Relaxed crystal structures

Y6SbP4 (Cmcm), relaxed in r2SCAN:
{"group": "Cmcm", "cell": {"a": 4.061, "b": 13.261, "c": 20.349}, "sites": [["Y", "4a", 0, 0, 0], ["Y", "4c", 0, 0.1654, 0.25], ["Y", "8f", 0, 0.2723, 0.581], ["Y", "8f", 0, 0.4615, 0.159], ["Sb", "4c", 0, 0.8382, 0.25], ["P", "8f", 0, 0.0938, 0.1247], ["P", "8f", 0, 0.3628, 0.0424]]}

Gd3TlC (Pm-3m), relaxed in r2SCAN:
{"group": "Pm-3m", "cell": {"a": 4.974}, "sites": [["Gd", "3c", 0, 0.5, 0.5], ["Tl", "1a", 0, 0, 0], ["C", "1b", 0.5, 0.5, 0.5]]}

Th2MnC4 (Ibam), relaxed in r2SCAN:
{"group": "Ibam", "cell": {"a": 7.69, "b": 10.051, "c": 5.268}, "sites": [["Th", "8j", 0.1641, 0.3551, 0], ["Mn", "4a", 0, 0, 0.25], ["C", "8j", 0.1537, 0.6195, 0], ["C", "8j", 0.1689, 0.0803, 0]]}

Sr2EuAs4 (Fdd2), relaxed in r2SCAN:
{"group": "Fdd2", "cell": {"a": 14.994, "b": 17.778, "c": 5.874}, "sites": [["Sr", "16b", 0.0022, 0.1682, 0], ["Eu", "8a", 0, 0, 0.5317], ["As", "16b", 0.085, 0.498, 0.528], ["As", "16b", 0.0892, 0.3319, 0.9989]]}
